Relaxed structures: Sc2Ru3Sn

In Sc2Ru3Sn, one Ru atom in 18 (next to 6 Sc and 2 Sn) was replaced by Fe, Ag or Ir. All runs used one cell of 36 atoms, in which the atoms and the lattice relaxed.

Sc2Ru3Sn (P-3m1), relaxed in PBEsol:
{"group": "P-3m1", "cell": {"a": 4.515, "c": 5.404}, "sites": [["Ru", "1a", 0, 0, 0], ["Ru", "2d", "1/3", "2/3", 0.3312], ["Sc", "2d", "1/3", "2/3", 0.8308], ["Sn", "1b", 0, 0, 0.5]]}

Sc2Ru3Sn (P-3m1), relaxed in HSE06:
{"group": "P-3m1", "cell": {"a": 4.545, "c": 5.397}, "sites": [["Ru", "1a", 0, 0, 0], ["Ru", "2d", "1/3", "2/3", 0.6668], ["Sc", "2d", "1/3", "2/3", 0.17], ["Sn", "1b", 0, 0, 0.5]]}

Sc2Ru3Sn (P-3m1), relaxed in HISS:
{"group": "P-3m1", "cell": {"a": 4.537, "c": 5.375}, "sites": [["Ru", "1a", 0, 0, 0], ["Ru", "2d", "1/3", "2/3", 0.6665], ["Sc", "2d", "1/3", "2/3", 0.1708], ["Sn", "1b", 0, 0, 0.5]]}

Fe substituting for Ru (next to 6 Sc and 2 Sn) in Sc2Ru3Sn (P-3m1), 1 in 18, spin-polarized, relaxed in r2SCAN:
{"group": "P-31m", "cell": {"a": 7.896, "c": 10.843}, "sites": [["Fe", "1a", 0, 0, 0], ["Ru", "1b", 0, 0, 0.5], ["Ru", "2c", "1/3", "2/3", 0], ["Ru", "2d", "1/3", "2/3", 0.5], ["Ru", "6k", 0, 0.3285, 0.8371], ["Ru", "6k", 0, 0.3332, 0.3341], ["Sc", "6k", 0, 0.3333, 0.5852], ["Sc", "6k", 0, 0.3412, 0.0871], ["Sn", "2e", 0, 0, 0.2506], ["Sn", "4h", "1/3", "2/3", 0.2504]]}

Fe substituting for Ru (next to 6 Sc and 2 Sn) in Sc2Ru3Sn (P-3m1), 1 in 18, spin-polarized, relaxed in PBEsol:
{"group": "P-31m", "cell": {"a": 7.824, "c": 10.783}, "sites": [["Fe", "1a", 0, 0, 0], ["Ru", "1b", 0, 0, 0.5], ["Ru", "2c", "1/3", "2/3", 0], ["Ru", "2d", "1/3", "2/3", 0.5], ["Ru", "6k", 0, 0.3299, 0.8372], ["Ru", "6k", 0, 0.3331, 0.3345], ["Sc", "6k", 0, 0.3333, 0.5849], ["Sc", "6k", 0, 0.3374, 0.0858], ["Sn", "2e", 0, 0, 0.2487], ["Sn", "4h", "1/3", "2/3", 0.2502]]}

Fe substituting for Ru (next to 6 Sc and 2 Sn) in Sc2Ru3Sn (P-3m1), 1 in 18, spin-polarized, relaxed in HSE06:
{"group": "P-31m", "cell": {"a": 7.894, "c": 10.778}, "sites": [["Fe", "1a", 0, 0, 0], ["Ru", "1b", 0, 0, 0.5], ["Ru", "2c", "1/3", "2/3", 0], ["Ru", "2d", "1/3", "2/3", 0.5], ["Ru", "6k", 0, 0.3287, 0.1636], ["Ru", "6k", 0, 0.3329, 0.6663], ["Sc", "6k", 0, 0.3333, 0.4147], ["Sc", "6k", 0, 0.3423, 0.9125], ["Sn", "2e", 0, 0, 0.2513], ["Sn", "4h", "1/3", "2/3", 0.2505]]}

Fe substituting for Ru (next to 6 Sc and 2 Sn) in Sc2Ru3Sn (P-3m1), 1 in 18, spin-polarized, relaxed in HISS:
{"group": "P-31m", "cell": {"a": 7.877, "c": 10.745}, "sites": [["Fe", "1a", 0, 0, 0], ["Ru", "1b", 0, 0, 0.5], ["Ru", "2c", "1/3", "2/3", 0], ["Ru", "2d", "1/3", "2/3", 0.5], ["Ru", "6k", 0, 0.3287, 0.8362], ["Ru", "6k", 0, 0.3328, 0.3336], ["Sc", "6k", 0, 0.3333, 0.5857], ["Sc", "6k", 0, 0.3425, 0.088], ["Sn", "2e", 0, 0, 0.2518], ["Sn", "4h", "1/3", "2/3", 0.2505]]}

Ag substituting for Ru (next to 6 Sc and 2 Sn) in Sc2Ru3Sn (P-3m1), 1 in 18, relaxed in r2SCAN:
{"group": "P-31m", "cell": {"a": 7.901, "c": 10.901}, "sites": [["Ag", "1a", 0, 0, 0], ["Ru", "1b", 0, 0, 0.5], ["Ru", "2c", "1/3", "2/3", 0], ["Ru", "2d", "1/3", "2/3", 0.5], ["Ru", "6k", 0, 0.3298, 0.8351], ["Ru", "6k", 0, 0.3329, 0.3342], ["Sc", "6k", 0, 0.3335, 0.5846], ["Sc", "6k", 0, 0.3439, 0.0886], ["Sn", "2e", 0, 0, 0.2553], ["Sn", "4h", "1/3", "2/3", 0.2506]]}

Ag substituting for Ru (next to 6 Sc and 2 Sn) in Sc2Ru3Sn (P-3m1), 1 in 18, relaxed in PBEsol:
{"group": "P-31m", "cell": {"a": 7.838, "c": 10.845}, "sites": [["Ag", "1a", 0, 0, 0], ["Ru", "1b", 0, 0, 0.5], ["Ru", "2c", "1/3", "2/3", 0], ["Ru", "2d", "1/3", "2/3", 0.5], ["Ru", "6k", 0, 0.33, 0.1646], ["Ru", "6k", 0, 0.3329, 0.6652], ["Sc", "6k", 0, 0.3335, 0.4157], ["Sc", "6k", 0, 0.3432, 0.9119], ["Sn", "2e", 0, 0, 0.2547], ["Sn", "4h", "1/3", "2/3", 0.2506]]}

Ag substituting for Ru (next to 6 Sc and 2 Sn) in Sc2Ru3Sn (P-3m1), 1 in 18, relaxed in HSE06:
{"group": "P-31m", "cell": {"a": 7.893, "c": 10.841}, "sites": [["Ag", "1a", 0, 0, 0], ["Ru", "1b", 0, 0, 0.5], ["Ru", "2c", "1/3", "2/3", 0], ["Ru", "2d", "1/3", "2/3", 0.5], ["Ru", "6k", 0, 0.3296, 0.8349], ["Ru", "6k", 0, 0.3328, 0.3338], ["Sc", "6k", 0, 0.3334, 0.5849], ["Sc", "6k", 0, 0.3449, 0.089], ["Sn", "2e", 0, 0, 0.2563], ["Sn", "4h", "1/3", "2/3", 0.2507]]}

Ag substituting for Ru (next to 6 Sc and 2 Sn) in Sc2Ru3Sn (P-3m1), 1 in 18, relaxed in HISS:
{"group": "P-31m", "cell": {"a": 7.88, "c": 10.8}, "sites": [["Ag", "1a", 0, 0, 0], ["Ru", "1b", 0, 0, 0.5], ["Ru", "2c", "1/3", "2/3", 0], ["Ru", "2d", "1/3", "2/3", 0.5], ["Ru", "6k", 0, 0.3295, 0.8348], ["Ru", "6k", 0, 0.3329, 0.3334], ["Sc", "6k", 0, 0.3333, 0.5852], ["Sc", "6k", 0, 0.3454, 0.0893], ["Sn", "2e", 0, 0, 0.2568], ["Sn", "4h", "1/3", "2/3", 0.2507]]}

Ir substituting for Ru (next to 6 Sc and 2 Sn) in Sc2Ru3Sn (P-3m1), 1 in 18, relaxed in r2SCAN:
{"group": "P-31m", "cell": {"a": 7.881, "c": 10.87}, "sites": [["Ir", "1a", 0, 0, 0], ["Ru", "1b", 0, 0, 0.5], ["Ru", "2c", "1/3", "2/3", 0], ["Ru", "2d", "1/3", "2/3", 0.5], ["Ru", "6k", 0, 0.3321, 0.1656], ["Ru", "6k", 0, 0.3335, 0.6663], ["Sc", "6k", 0, 0.3334, 0.4151], ["Sc", "6k", 0, 0.3354, 0.9144], ["Sn", "2e", 0, 0, 0.2512], ["Sn", "4h", "1/3", "2/3", 0.25]]}

Ir substituting for Ru (next to 6 Sc and 2 Sn) in Sc2Ru3Sn (P-3m1), 1 in 18, relaxed in PBEsol:
{"group": "P-31m", "cell": {"a": 7.82, "c": 10.819}, "sites": [["Ir", "1a", 0, 0, 0], ["Ru", "1b", 0, 0, 0.5], ["Ru", "2c", "1/3", "2/3", 0], ["Ru", "2d", "1/3", "2/3", 0.5], ["Ru", "6k", 0, 0.3321, 0.165], ["Ru", "6k", 0, 0.3335, 0.6656], ["Sc", "6k", 0, 0.3334, 0.4154], ["Sc", "6k", 0, 0.3354, 0.9147], ["Sn", "2e", 0, 0, 0.2513], ["Sn", "4h", "1/3", "2/3", 0.2499]]}

Ir substituting for Ru (next to 6 Sc and 2 Sn) in Sc2Ru3Sn (P-3m1), 1 in 18, relaxed in HSE06:
{"group": "P-31m", "cell": {"a": 7.875, "c": 10.795}, "sites": [["Ir", "1a", 0, 0, 0], ["Ru", "1b", 0, 0, 0.5], ["Ru", "2c", "1/3", "2/3", 0], ["Ru", "2d", "1/3", "2/3", 0.5], ["Ru", "6k", 0, 0.3318, 0.1657], ["Ru", "6k", 0, 0.3336, 0.6666], ["Sc", "6k", 0, 0.3333, 0.4148], ["Sc", "6k", 0, 0.3358, 0.9141], ["Sn", "2e", 0, 0, 0.2514], ["Sn", "4h", "1/3", "2/3", 0.25]]}

Ir substituting for Ru (next to 6 Sc and 2 Sn) in Sc2Ru3Sn (P-3m1), 1 in 18, relaxed in HISS:
{"group": "P-31m", "cell": {"a": 7.862, "c": 10.748}, "sites": [["Ir", "1a", 0, 0, 0], ["Ru", "1b", 0, 0, 0.5], ["Ru", "2c", "1/3", "2/3", 0], ["Ru", "2d", "1/3", "2/3", 0.5], ["Ru", "6k", 0, 0.3318, 0.8342], ["Ru", "6k", 0, 0.3337, 0.3332], ["Sc", "6k", 0, 0.3333, 0.5855], ["Sc", "6k", 0, 0.3358, 0.0862], ["Sn", "2e", 0, 0, 0.2514], ["Sn", "4h", "1/3", "2/3", 0.25]]}
